Relaxed surfaces of K2MgSnS4 (I-42m)

Miller indices refer to the conventional cell with roughly a = 7.7 Å, c = 6.6 Å. A slab's termination, or an adsorbate's site, needn't be the most stable one. Unless it was free, the lattice is the bulk crystal's, which may come from another functional.

A (110) slab (6 K, 3 Mg, 12 S and 3 Sn atoms), relaxed in r2SCAN+rVV10:
24
Lattice="6.3633 0 0 -2.9914 5.6163 0 0 0 31.9267" pbc="T T F"
K -0.709 4.204 8.05
S 0.881 1.464 8.62
Mg 6.306 0.057 10.486
Sn 1.735 2.765 10.475
S 4.074 3.274 10.518
S 0.938 5.05 10.482
S 0.889 1.443 12.304
K 4.029 1.404 13.236
K -0.644 4.21 13.216
S 2.565 4.263 14.139
S 2.381 0.416 15.963
S -0.745 2.289 15.963
Mg 1.69 2.811 15.963
Sn -2.985 5.612 15.963
S 2.565 4.263 17.788
K 4.029 1.404 18.691
K -0.644 4.21 18.711
S 0.889 1.443 19.623
Mg 6.306 0.057 21.44
S 4.074 3.274 21.409
S 0.938 5.05 21.445
Sn 1.735 2.765 21.452
S 0.881 1.464 23.307
K -0.709 4.204 23.877

A (100) slab (6 K, 3 Mg, 12 S and 3 Sn atoms), relaxed in r2SCAN+rVV10:
24
Lattice="6.5508 0 0 0 7.7153 0 0 0 25.8525" pbc="T T F"
S 1.576 1.37 7.786
S 4.975 6.346 7.786
Sn 0 0 8.962
Mg 3.275 0 8.971
K 3.275 3.858 9.115
K 0 3.858 9.16
S 4.966 1.311 10.26
S 1.585 6.404 10.26
S 1.695 2.558 11.652
S 4.856 5.158 11.652
K 0 0 12.926
K 3.275 0 12.926
Mg 0 3.858 12.926
Sn 3.275 3.858 12.926
S 4.856 2.558 14.201
S 1.695 5.158 14.201
S 1.585 1.311 15.592
S 4.966 6.404 15.592
K 0 3.858 16.693
K 3.275 3.858 16.737
Sn 0 0 16.89
Mg 3.275 0 16.882
S 4.975 1.37 18.066
S 1.576 6.346 18.066

A (201) slab (14 K, 7 Mg, 28 S and 7 Sn atoms), relaxed in r2SCAN+rVV10:
56
Lattice="7.7153 0 0 0 15.2045 0 0 0 26.1485" pbc="T T F"
S 1.655 2.036 7.743
K 4.019 4.547 7.704
K 7.562 11.89 7.679
S 2.308 9.51 7.894
S 2.537 13.753 8.252
S 1.301 5.931 8.497
Sn 0.649 3.763 8.979
Mg 2.983 11.597 8.975
Mg 0.923 0.11 9.076
S 5.139 6.79 9.44
S 6.464 14.115 9.424
K 4.224 1.122 9.54
Sn 3.714 8.691 9.669
K 7.628 8.724 9.735
S 6.299 3.396 9.98
S 5.036 10.709 10.003
S 2.462 3.82 11.124
S 1.324 11.453 11.068
Mg 3.782 5.929 11.321
Sn 0.003 13.483 11.367
K 7.627 6.005 11.538
K 3.873 13.618 11.478
S 1.303 0.279 11.606
S 2.519 8.025 11.675
S 5.005 1.044 12.822
S 6.445 8.585 12.889
Sn 3.724 3.05 13.074
K 7.54 3.05 13.074
Mg 0.082 10.652 13.074
K 3.918 10.652 13.074
S 5.005 5.057 13.326
S 6.445 12.72 13.259
S 1.303 5.822 14.542
S 2.519 13.28 14.473
K 7.627 0.096 14.61
K 3.873 7.687 14.671
Mg 3.782 0.172 14.828
Sn 0.003 7.822 14.781
S 2.462 2.28 15.024
S 1.324 9.852 15.081
S 5.036 10.596 16.145
S 6.299 2.704 16.169
K 7.628 12.581 16.413
Sn 3.714 12.614 16.479
K 4.224 4.978 16.608
S 6.464 7.19 16.725
S 5.139 14.515 16.708
Mg 0.923 5.991 17.072
Sn 0.649 2.338 17.169
Mg 2.983 9.708 17.174
S 1.301 0.17 17.651
S 2.537 7.552 17.897
S 2.308 11.795 18.255
K 4.019 1.553 18.444
S 1.655 4.065 18.406
K 7.562 9.414 18.47

A (101) slab (12 K, 6 Mg, 24 S and 6 Sn atoms), relaxed in r2SCAN+rVV10 with the first 24 atoms held:
48
Lattice="7.7153 0 0 0 10.1212 0 0 0 30.5408" pbc="T T F"
S 2.569 0.78 12.316
S 6.427 5.84 12.316
Mg 0 3.761 12.774
K 3.858 3.761 12.774
K 0 8.822 12.774
Mg 3.858 8.822 12.774
S 6.427 1.683 13.231
S 2.569 6.743 13.231
S 1.289 3.647 14.899
S 5.146 8.708 14.899
Sn 0 1.642 15.27
K 3.858 1.642 15.27
K 0 6.702 15.27
Sn 3.858 6.702 15.27
S 5.146 4.697 15.642
S 1.289 9.757 15.642
S 6.427 1.601 17.31
S 2.569 6.661 17.31
K 0 4.582 17.767
Mg 3.858 4.582 17.767
Mg 0 9.643 17.767
K 3.858 9.643 17.767
S 2.569 2.503 18.225
S 6.427 7.564 18.225
K 7.639 3.199 7.814
S 7.104 6.386 8.134
S 1.873 0.445 8.238
Mg 0.807 8.398 8.427
S 4.89 2.646 9.545
K 4.195 5.909 9.87
Sn 3.593 0.726 10.086
Sn 0.185 5.933 10.405
K 7.442 1.022 10.489
S 1.722 7.744 10.464
S 5.089 8.976 10.545
S 1.277 3.817 10.622
S 5.135 4.527 19.918
S 1.231 9.489 19.996
S 5.58 0.6 20.076
Sn 4.043 2.411 20.136
K 3.584 7.322 20.051
Sn 7.45 7.618 20.455
K 0.337 2.434 20.671
S 1.032 5.697 20.996
Mg 4.665 10.067 22.114
S 5.731 7.898 22.303
S 3.247 1.958 22.406
K 3.781 5.144 22.727

A (112) slab (8 K, 4 Mg, 16 S and 4 Sn atoms), relaxed in r2SCAN+rVV10 with the first 12 atoms held:
32
Lattice="6.3633 0 0 0 10.9111 0 0 0 26.8412" pbc="T T F"
S 0.937 5.456 11.478
Sn 3.372 0 11.992
Mg 3.372 5.456 11.992
S 5.748 0 12.41
K 1.033 2.728 13.396
S 4.244 3.633 13.445
S 4.244 7.278 13.445
K 1.033 8.183 13.396
S 2.623 0 14.286
Mg 5.058 0 14.8
Sn 5.058 5.456 14.8
S 1.071 5.456 15.218
K 2.685 0.768 7.573
S 0.898 3.698 7.645
S 5.775 10.881 8.421
Sn 1.863 4.701 9.416
S 4.102 5.336 9.641
K 5.296 8.098 9.653
K 5.373 2.635 10.022
Mg 0.771 10.826 10.26
S 2.375 1.803 10.693
S 2.452 9.097 10.731
S 6.041 8.899 15.855
K 2.957 8.248 16.034
K 2.83 2.649 16.621
S 5.917 1.399 16.693
S 4.236 5.6 17.1
Mg 6.303 6.838 17.224
Sn 0.532 10.3 17.652
S 2.812 10.722 17.989
S 0.213 8.327 19.197
K 3.422 8.279 19.738

A (312) slab (24 K, 12 Mg, 48 S and 12 Sn atoms), relaxed in r2SCAN+rVV10 with the first 36 atoms held:
96
Lattice="12.7266 0 0 0.3805 15.6596 0 0 0 27.2998" pbc="T T F"
S 0.872 13.716 11.63
S 7.235 13.716 11.63
S 3.929 11.035 11.693
S 10.292 11.035 11.693
K 0.653 6.482 12.313
K 7.016 6.482 12.313
K 4.025 14.312 12.313
K 10.388 14.312 12.313
S 3.864 7.147 12.929
S 10.227 7.147 12.929
S 0.69 9.689 13
S 7.054 9.689 13
Mg 1.305 1.56 13.291
Mg 7.669 1.56 13.291
Sn 4.677 9.39 13.291
Sn 11.041 9.39 13.291
S 5.234 1.191 13.65
S 11.597 1.191 13.65
S 2.178 3.871 13.586
S 8.541 3.871 13.586
K 5.33 4.467 14.27
K 11.693 4.467 14.27
K 2.339 12.297 14.27
K 8.702 12.297 14.27
S 5.549 12.963 14.885
S 11.913 12.963 14.885
S 2.376 15.505 14.957
S 8.739 15.505 14.957
Mg 2.991 7.375 15.248
Mg 9.355 7.375 15.248
Sn 6.363 15.205 15.248
Sn 12.727 15.205 15.248
S 3.864 9.687 15.543
S 10.227 9.687 15.543
S 0.557 7.006 15.607
S 6.92 7.006 15.607
S 0.684 15.207 7.883
K 6.174 5.325 7.999
K 10.983 10.659 8.079
K 0.977 2.536 8.331
K 4.244 10.81 8.384
S 10.413 13.781 8.927
S 7.311 11.039 9.037
S 1.07 11.341 8.957
Sn 1.772 13.676 9.307
S 4.148 13.778 9.256
S 5.329 7.883 9.365
S 11.728 7.966 9.394
S 2.106 5.208 9.809
S 8.581 5.238 9.801
Sn 8.471 12.941 9.757
Mg 10.916 5.922 9.96
K 1.974 8.63 9.976
K 5.41 0.722 10.235
K 8.646 8.548 10.258
K 11.643 0.593 10.395
Mg 4.226 6.245 10.545
S 2.208 1.313 10.956
S 8.497 1.284 10.961
S 11.672 3.821 10.99
S 5.287 4.007 11.014
Mg 12.806 11.441 11.244
Sn 2.942 3.541 11.344
Sn 9.286 3.507 11.32
Mg 6.287 11.381 11.329
K 3.532 2.354 16.212
K 9.985 2.415 16.228
K 6.908 10.174 16.231
K 0.519 10.046 16.403
S 10.061 5.569 16.826
S 6.761 3.149 16.876
S 3.713 5.639 16.937
S 0.598 3.216 17.192
Sn 7.698 5.353 17.194
Mg 4.836 13.23 17.218
Mg 11.192 13.262 17.229
Sn 1.278 5.538 17.314
S 8.734 12.745 17.429
S 2.352 12.837 17.454
S 5.547 15.543 17.482
S 11.913 15.583 17.511
K 8.095 0.133 18.298
Sn 9.723 10.78 18.323
K 1.938 0.156 18.362
K 5.277 8.054 18.631
Sn 3.214 10.96 18.581
Mg 5.207 4.07 18.673
S 8.527 8.907 18.842
S 5.482 11.473 18.839
S 11.872 11.504 18.837
S 2.233 8.971 19.027
Mg 1.657 3.631 19.437
S 6.966 5.626 19.461
S 3.669 2.543 19.644
S 0.865 5.881 19.654
K 10.48 6.656 19.713

A (103) slab (10 K, 5 Mg, 20 S and 5 Sn atoms), relaxed in r2SCAN+rVV10 with the first 16 atoms held:
40
Lattice="7.7153 0 0 -3.8577 12.0276 0 0 0 27.0068" pbc="T T F"
S 5.146 2.706 11.982
K 0 9.352 12.102
Mg 3.858 9.352 12.102
S 1.289 3.969 12.222
S -1.289 6.449 12.924
K 0 1.036 13.152
Sn 3.858 1.036 13.152
S 2.569 7.65 13.381
S -2.569 10.13 14.083
Mg 0 4.748 14.203
K 3.858 4.748 14.203
S 1.289 11.393 14.323
S 2.569 1.845 15.025
K 0 8.46 15.254
Sn 3.858 8.46 15.254
S 6.427 3.047 15.482
S -1.945 11.999 7.593
K 0.466 9.814 8.4
K 2.202 2.863 9.234
S -0.91 4.168 9.165
Sn -2.687 11.138 9.596
S 1.346 7.228 9.915
Mg 6.346 2.036 10.129
S -2.496 8.835 10.153
S 2.811 11.633 10.427
K 3.992 5.857 10.892
S 2.901 0.275 10.985
Sn 0.003 5.608 11.004
Mg -0.807 11.505 15.817
S 5.3 6.707 15.876
S 1.305 5.681 16.101
K 7.384 0.351 17.17
Sn -0.214 4.288 17.405
S 3.154 9.193 17.394
K 3.701 3.985 17.656
S -0.89 10.038 17.694
Mg -2.282 8.029 17.89
S 0.98 2.74 18.679
S -1.472 5.797 18.939
K 1.048 7.648 18.922

A (213) slab (12 K, 6 Mg, 24 S and 6 Sn atoms), relaxed in r2SCAN+rVV10 with the first 19 atoms held:
48
Lattice="6.3633 0 0 -1.6859 16.6059 0 0 0 26.7361" pbc="T T F"
S 5.93 0.126 11.47
K 2.719 1.026 11.576
Mg 5.058 9.329 11.576
K 2.719 6.403 12.498
Sn -1.305 14.706 12.498
S -0.433 7.288 12.699
S 4.309 3.565 12.913
S 1.071 14.636 12.91
S -0.433 10.88 13.315
Mg 0.38 3.477 13.421
K 2.719 11.78 13.421
K 4.405 0.552 14.343
Sn 0.38 8.854 14.343
S 1.253 1.436 14.544
S 2.757 8.784 14.755
S 4.309 14.319 14.759
S 1.253 5.028 15.161
K 4.405 5.929 15.266
Mg 0.38 14.231 15.266
K -0.114 13.021 7.272
S 2.977 12.075 7.472
K 1.337 1.691 8.613
S 0.817 15.355 9.056
S 4.512 2.088 9.154
S -0.405 10.041 9.337
Sn 3.788 10.948 9.294
K 1.03 6.861 9.485
S 4.337 6.053 9.781
Mg 2.998 15.461 9.797
Sn 5.029 3.932 10.575
K 0.894 12.569 10.561
S 4.078 13.276 10.725
S 2.681 9.682 10.99
S 1.075 3.898 11.091
Sn 1.963 2.971 16.196
S 1.386 12.185 16.286
Mg 1.891 7.331 16.572
S -0.34 8.297 16.604
K 4.649 11.05 16.562
S 4.286 3.093 16.832
S 1.384 15.856 16.898
Sn 2.654 13.905 17.252
K 6.312 0.221 17.647
S 1.014 3.027 18.462
Mg 3.041 4.275 18.533
S 4.525 13.707 18.517
S 2.989 6.595 18.581
K -0.219 6.153 18.925
